Relaxed structures: amorphous Si90Al10 oxynitride with 51% N

A learned potential made each cell by melting and quenching, and DFT then relaxed it at 0 K.

A cell of the glass, with its volume free (Al4N30O29Si34), relaxed in r2SCAN+rVV10:
97
Lattice="10.3475 0 0 0 10.3475 0 0 0 10.3475" pbc="T T T"
O 0.612 6.82 0.006
Si 9.685 5.839 0.314
O 6.153 9.079 0.447
O 1.566 9.236 0.491
Si 6.602 3.274 0.558
N 6.239 1.571 0.749
N 3.006 4.568 0.797
N 5.642 6.316 0.816
O 3.891 0.213 0.92
Si 4.508 1.71 0.946
O 0.255 4.353 0.873
O 7.82 3.973 1.381
Si 4.502 5.138 1.441
Si 5.614 7.945 1.483
Si 2.827 9.482 1.498
O 5.337 3.703 1.557
N 3.863 8.134 1.669
Al 1.56 3.942 2.054
N 9.264 5.983 2.078
O 3.603 2.128 2.335
O 1.535 6.836 2.463
O 9.807 8.536 2.616
N 0.846 2.12 2.713
Si 8.358 4.706 2.773
Si 3.096 7.118 2.758
N 6.718 8.087 2.798
Si 10.316 7.044 2.905
N 4.165 5.832 2.983
N 2.246 9.946 3.056
Si 2.189 1.257 3.191
Al 8.299 9.161 3.178
N 8.415 0.68 3.417
O 9.174 3.493 3.484
O 5.724 1.211 3.551
Si 9.71 1.932 3.635
O 2.189 4.287 3.661
Si 4.491 2.191 3.806
N 7.206 5.335 4.013
Si 6.86 7.068 4.172
Si 3.579 4.84 4.253
O 3.111 7.783 4.257
Si 7.099 1.099 4.435
N 4.86 3.691 4.411
O 10.304 6.679 4.517
N 3.161 1.549 4.571
N 8.129 8.152 4.949
Al 2.194 9.261 4.896
Si 6.4 4.125 5.046
N 7.3 2.674 5.146
N 9.881 1.7 5.423
N 5.755 7.539 5.465
Si 4.046 7.391 5.649
Si 9.714 7.739 5.617
N 0.358 9.137 5.573
N 3.522 5.73 5.735
N 6.678 0.055 5.812
Si 6.911 8.716 6.106
Si 3.026 1.81 6.216
Si 0.234 0.363 6.286
Si 8.651 2.645 6.253
O 2.434 3.309 6.361
N 3.398 8.738 6.382
N 1.929 0.506 6.588
O 9.29 4.101 6.63
O 6.161 4.566 6.598
N 4.555 1.708 7.019
Si 2.741 4.791 6.954
N 9.412 6.871 7.126
Si 6.266 1.08 7.172
O 1.278 5.412 7.228
Si 10.031 5.313 7.433
N 7.788 1.887 7.57
O 7.48 8.539 7.645
Si 2.542 9.48 7.587
O 9.915 0.388 7.762
Si 5.532 4.822 8.074
N 3.83 4.646 8.275
O 5.935 6.388 8.417
O 1.691 8.348 8.372
Si 8.632 7.682 8.475
Si 4.279 1.144 8.637
N 5.79 0.375 8.665
Si 8.834 1.115 8.721
O 3.159 0.004 8.788
O 1.72 3.252 9.045
O 9.797 4.897 9.029
O 9.689 8.668 9.216
N 6.438 4.24 9.481
Si 3.124 3.789 9.619
O 9.489 2.164 9.707
Al 0.194 3.447 9.726
Si 0.824 8.305 9.741
O 8.127 0.108 9.764
N 4.021 2.35 9.816
Si 6.67 5.974 9.841
N 8.231 6.635 9.835
Si 6.58 0.142 10.143

A cell of the glass, with its volume free (Al4N32O30Si36), relaxed in r2SCAN+rVV10:
102
Lattice="10.6339 0 0 0 10.6339 0 0 0 10.6339" pbc="T T T"
Si 0.049 7.216 0.042
N 9.263 0.21 0.231
Si 1.121 3.285 0.47
Si 5.565 1.296 0.553
N 9.306 7.901 0.707
Si 10.048 9.488 0.741
O 5.819 5.048 0.854
Si 2.78 5.676 0.935
Si 7.694 7.71 1.124
O 4.149 1.64 1.314
O 1.252 6.931 1.282
N 6.701 0.876 1.829
N 1.504 2.421 1.79
N 3.459 4.286 1.824
N 4.042 6.623 1.879
O 7.505 6.382 2.042
O 7.582 3.364 2.131
O 7.627 9.03 2.096
O 5.015 9.272 2.104
Si 3.164 2.639 2.175
Si 4.862 5.127 2.177
N 0.107 9.487 2.373
Si 7.974 1.812 2.586
Si 1.145 8.107 2.617
O 2.605 8.737 2.628
Si 6.405 9.975 2.559
Si 4.073 8.077 2.716
N 9.682 1.668 2.815
Al 0.076 3.241 2.948
N 9.916 5.116 2.879
Si 8.525 6.023 3.242
O 5.547 4.394 3.448
Si 10.421 0.215 3.47
Si 7.01 3.714 3.676
N 3.312 2.491 3.894
O 0.962 7.082 3.872
N 1.188 4.115 4.139
Si 0.348 5.565 4.136
O 1.228 0.609 4.237
N 7.34 2.136 4.235
O 7.78 4.98 4.313
N 8.654 7.388 4.265
N 6.521 9.757 4.271
O 3.83 10.506 4.339
N 4.537 7.88 4.367
O 3.332 5.551 4.535
Si 2.764 3.995 4.627
Si 8.106 8.968 4.636
N 9.096 10.426 4.552
Si 2.766 1.044 4.689
Si 4.934 9.472 4.921
Si 8.288 1.219 5.333
Si 4.011 6.687 5.482
O 10.291 5.631 5.68
O 9.41 2.277 5.931
Al 8.509 6.558 5.965
O 2.915 3.808 6.216
O 2.892 1.252 6.319
N 7.763 8.527 6.328
O 5.079 5.877 6.394
O 3.207 7.565 6.616
N 4.99 9.593 6.631
N 7.522 0.57 6.726
O 7.537 5.411 6.836
Si 6.662 9.737 6.958
Si 2.516 2.587 7.183
O 5.718 3.325 7.209
Si 6.098 4.958 7.233
Si 10.596 5.698 7.349
O 0.931 2.471 7.399
Si 9.966 2.706 7.391
N 9.587 7.035 7.528
Si 3.729 8.761 7.622
Si 8.929 8.504 7.657
O 1.499 5.681 7.808
N 9.939 9.837 7.914
N 9.809 4.294 7.978
O 2.297 9.509 8.044
Si 8.538 0.28 8.118
N 9.155 1.755 8.581
N 3.283 3.175 8.626
N 7.385 9.562 8.596
Si 4.964 3.286 8.691
Si 0.873 9.816 8.832
N 4.74 8.292 8.895
Al 2.494 4.91 9.003
N 5.681 5.017 8.96
O 0.899 0.708 9.481
Si 9.574 4.394 9.654
Si 6.018 9.128 9.682
Al 5.128 6.719 9.838
Si 10.063 1.354 9.997
O 10.21 5.856 9.988
O 3.473 6.087 10.039
N 5.853 2.643 10.07
N 0.623 8.754 10.15
O 8.071 4.473 10.198
Si 6.522 4.217 10.321
O 5.501 10.579 10.262
N 10.261 3.016 10.482
N 1.696 4.704 10.626
N 6.487 7.766 10.601

A cell of the glass, with its volume free (Al4N30O29Si34), relaxed in r2SCAN+rVV10:
97
Lattice="10.6773 0 0 0 10.6773 0 0 0 10.6773" pbc="T T T"
Si 10.542 8.883 0.043
Si 4.653 6.446 0.123
N 9.678 7.368 0.12
Si 2.913 8.177 0.241
N 2.282 0.869 0.397
Si 6.071 2.491 0.537
Si 9.679 5.646 0.496
Al 7.517 7.342 0.699
N 3.974 9.429 0.746
Si 3.839 0.442 0.849
N 3.219 6.682 1.111
N 5.729 7.304 1.083
N 0.296 4.784 1.198
O 5.253 3.64 1.285
O 8.22 5.577 1.322
O 10.395 9.89 1.257
Si 1.456 2.013 1.399
O 6.92 1.498 1.472
Si 5.035 8.63 1.914
N 2.411 3.305 2.01
N 4.409 1.124 2.284
O 8.023 7.659 2.436
N 6.238 9.654 2.41
Al 4.154 2.994 2.496
Si 6.042 0.621 2.58
N 0.387 1.446 2.611
Si 1.283 4.475 2.583
Si 10.288 10.568 2.735
Si 3.296 6.582 2.83
Si 8.216 6.101 2.996
O 4.298 5.312 3.237
N 3.935 8.146 3.199
O 8.772 10.397 3.169
N 1.744 6.028 3.306
Al 7.678 9.107 3.415
O 6.904 5.425 3.666
N 9.627 5.949 3.756
O 0.46 9.717 3.865
O 5.35 3.178 4.023
O 0.78 3.758 3.975
O 6.491 0.942 4.087
Si 5.518 4.829 4.235
Si 0.315 2.198 4.317
Si 0.396 6.34 4.261
Si 3.821 8.71 4.817
N 9.475 2.151 4.888
O 7.424 8.269 4.917
Si 5.873 1.938 5.182
O 2.559 9.539 5.326
Si 1.063 10.194 5.32
N 1.374 1.203 5.354
O 5.148 9.385 5.43
O 3.682 7.252 5.494
O 0.69 7.061 5.628
O 4.505 1.46 5.857
N 5.195 4.994 5.856
Si 6.477 8.723 6.128
Al 2.824 1.718 6.377
N 7.099 2.138 6.352
Si 8.881 2.392 6.374
O 2.832 3.453 6.383
Si 4.663 6.498 6.5
N 0.15 9.493 6.696
Si 4.069 4.209 7.02
O 7.251 9.85 6.957
O 9.429 3.819 7.114
Si 0.287 7.755 7.05
N 5.913 7.45 7.165
Si 7.273 0.741 7.383
N 8.952 1.03 7.612
N 3.664 5.746 7.59
N 9.615 6.847 7.773
O 1.574 7.475 8.007
Si 10.147 10.512 7.982
Si 9.123 5.086 8.089
N 5.007 3.338 8.208
N 7.416 5.185 8.156
N 3.083 1.367 8.322
O 5.976 0.761 8.383
Si 2.526 6.315 8.648
Si 6.565 6.654 8.565
O 0.625 0.684 8.74
Si 4.706 1.722 8.678
Si 6.258 4.224 8.984
Si 9.063 7.782 9.121
N 9.803 9.321 9.212
Si 1.841 1.367 9.477
N 1.97 5.053 9.493
N 7.446 7.687 9.539
N 5.552 5.648 9.641
O 3.599 7.416 9.579
N 9.789 4.782 9.679
O 6.922 3.126 10.005
Si 0.725 4.329 10.207
O 4.838 1.498 10.419
O 0.96 2.651 10.388
O 1.448 8.628 10.581

A cell of the glass, with its volume free (Al4N30O29Si34), relaxed in r2SCAN+rVV10:
97
Lattice="10.4363 0 0 0 10.4363 0 0 0 10.4363" pbc="T T T"
O 3.626 2.64 0.144
N 4.21 10.348 0.104
Si 4.76 1.537 0.18
N 7.765 0.959 0.346
Si 1.464 5.192 0.258
O 2.813 6.104 0.285
O 5.508 5.487 0.369
Si 7.108 5.704 0.619
O 1.495 1.611 0.908
Si 0.782 0.122 0.978
N 8.498 4.659 1.025
Si 4.233 6.335 1.032
N 4.452 8.047 1.034
N 7.273 7.316 1.165
N 1.892 9.296 1.52
Si 3.585 9.543 1.47
N 5.46 1.802 1.721
Si 6.896 0.827 1.787
N 0.96 4.646 1.768
O 6.384 9.686 2.061
O 10.165 0.287 2.165
Si 9.751 4.63 2.384
O 4.226 5.526 2.428
Si 7.075 8.307 2.552
O 3.761 0.057 2.793
O 0.563 7.429 2.8
Si 4.232 1.631 2.986
O 2.89 2.649 3.049
N 8.637 8.703 3.044
N 7.866 1.096 3.131
Si 1.777 8.451 3.058
Si 1.638 3.78 3.171
O 9.079 5.88 3.286
Si 9.088 10.35 3.283
O 3.051 7.489 3.476
N 10.372 3.495 3.595
Si 9.605 7.403 3.579
Si 3.566 5.971 3.831
O 6.439 7.523 3.865
O 2.352 4.934 4.149
N 5.262 1.559 4.33
O 1.568 9.424 4.292
Si 6.958 1.826 4.396
O 7.565 3.31 4.565
O 9.713 10.348 4.76
O 4.807 5.861 4.898
Al 9.253 3.294 4.999
Si 6.158 6.726 5.255
N 9.806 7.574 5.284
O 7.318 0.809 5.613
Al 2.265 9.823 5.828
Si 4.808 1.015 5.902
Si 9.974 9.236 5.948
N 3.109 1.048 6.025
O 7.598 5.958 5.967
O 9.658 4.681 6.293
Si 9.238 6.303 6.263
N 9.44 2.136 6.452
N 3.093 8.314 6.5
O 5.242 9.973 6.525
Si 8.466 0.776 6.711
O 5.642 2.144 6.71
N 5.891 7.348 6.795
O 8.673 9.574 6.875
N 0.757 9.957 6.878
Si 4.702 8.521 7.049
N 1.344 3.402 7.068
Si 2.525 2.086 7.223
Si 10.113 3.347 7.398
O 9.643 6.868 7.712
N 3.665 3.307 7.808
Al 6.635 5.938 7.787
O 2.431 5.989 7.921
Si 5.31 2.957 8.041
Si 2.664 7.635 8.028
O 6.14 4.33 8.079
Si 2.366 4.372 8.092
O 8.067 0.986 8.324
N 2.085 1.174 8.647
Si 1.032 10.165 8.554
N 4.214 8.098 8.684
N 1.35 8.368 8.884
N 9.399 3.436 8.992
Si 10.381 7.43 9.102
N 5.678 1.68 9.203
Si 6.909 0.476 9.393
N 7.701 6.127 9.401
N 6.581 9.165 9.529
N 1.736 3.913 9.633
Al 9.168 1.589 9.737
Si 9.161 4.915 9.845
O 9.218 8.351 9.784
N -0.001 0.2 9.855
Si 2.148 2.291 10.015
N 0.096 5.976 9.976
Si 7.703 7.924 10.039
Si 4.902 8.865 9.99

A cell of the glass, with its volume free (Al4N30O29Si34), relaxed in r2SCAN+rVV10:
97
Lattice="10.7293 0 0 0 10.7293 0 0 0 10.7293" pbc="T T T"
Si 6.555 1.009 0.31
N 4.288 2.333 0.3
Si 2.994 3.45 0.315
N 5.337 10.498 0.304
Si 8.904 0.657 0.364
N 6.254 4.529 0.476
O 0.277 4.504 0.571
Si 3.868 0.707 0.752
Si 7.867 4.789 0.768
O 0.514 7.94 0.779
O 9.702 1.86 1.048
N 4.462 6.627 1.302
N 6.643 1.779 1.764
Si 5.711 5.6 1.785
O 8.461 3.906 1.935
N 2.643 3.714 2.02
Si 0.995 4.431 2.033
O 7.369 6.083 1.952
O 9.806 6.446 2.166
Si 0.502 7.25 2.216
O 3.265 1.04 2.294
Si 9.395 2.706 2.408
Al 3.335 5.654 2.496
N 1.562 5.963 2.516
O 7.397 10.121 2.864
N 0.039 3.407 3.048
Si 7.171 0.988 3.104
Si 3.107 2.41 3.227
N 4.97 5.2 3.248
Si 8.571 6.431 3.165
O 0.613 8.337 3.402
N 8.731 1.631 3.535
O 8.34 7.91 3.672
O 4.499 2.541 4.054
Si 7.754 9.294 4.213
N 8.828 5.339 4.417
O 6.455 1.018 4.561
N 2.095 2.755 4.583
Si 0.437 3.172 4.698
Si 5.26 5.006 4.892
Si 9.24 1.026 5.025
O 2.4 7.377 5.01
Si 0.945 8.107 4.997
O 6.431 8.894 5.036
Si 5.597 2.215 5.226
N 8.873 10.149 5.224
N 6.398 3.72 5.252
N 6.426 6.131 5.521
N 0.734 4.63 5.583
Si 7.626 4.884 5.575
N 3.686 5.117 5.665
Si 10.04 5.616 5.735
N 10.119 2.248 5.804
N 10.389 7.267 5.824
O 0.799 9.501 5.803
Si 2.36 3.986 5.868
Si 6.238 7.702 6.126
Si 3.318 6.729 6.171
Al 9.911 9.023 6.379
N 4.634 7.743 6.597
N 5.157 1.701 6.778
N 8.859 4.699 6.764
Si 9.351 3.139 7.312
N 2.481 3.166 7.321
O 7.365 7.945 7.281
O 8.115 2.071 7.493
O 2.647 6.982 7.668
Si 3.914 2.364 7.753
Al 6.587 1.338 8.019
Si 3.813 8.14 8.037
N 9.331 9.492 8.038
O 3.345 9.67 8.058
Si 7.741 9.06 8.438
N 6.493 10.27 8.538
Al 1.312 2.443 8.631
O 4.932 3.44 8.555
N 10.43 3.446 8.633
O 0.843 0.6 8.676
O 3.19 1.238 8.685
Si 10.519 9.994 9.116
Si 2.347 10.478 9.08
N 1.151 9.003 9.204
O 0.098 6.282 9.362
N 4.666 7.886 9.509
O 6.52 2.109 9.771
Si 10.345 4.763 9.793
O 7.259 8.464 9.942
Si 5.781 9.264 9.852
Si 1 7.513 10.015
Si 5.275 3.501 10.175
O 8.75 4.99 10.202
O 1.778 2.834 10.257
N 3.906 4.748 10.328
O 2.397 6.815 10.326
Si 3.953 6.546 10.429
N 9.778 10.168 10.59
O 2.707 10.614 10.698
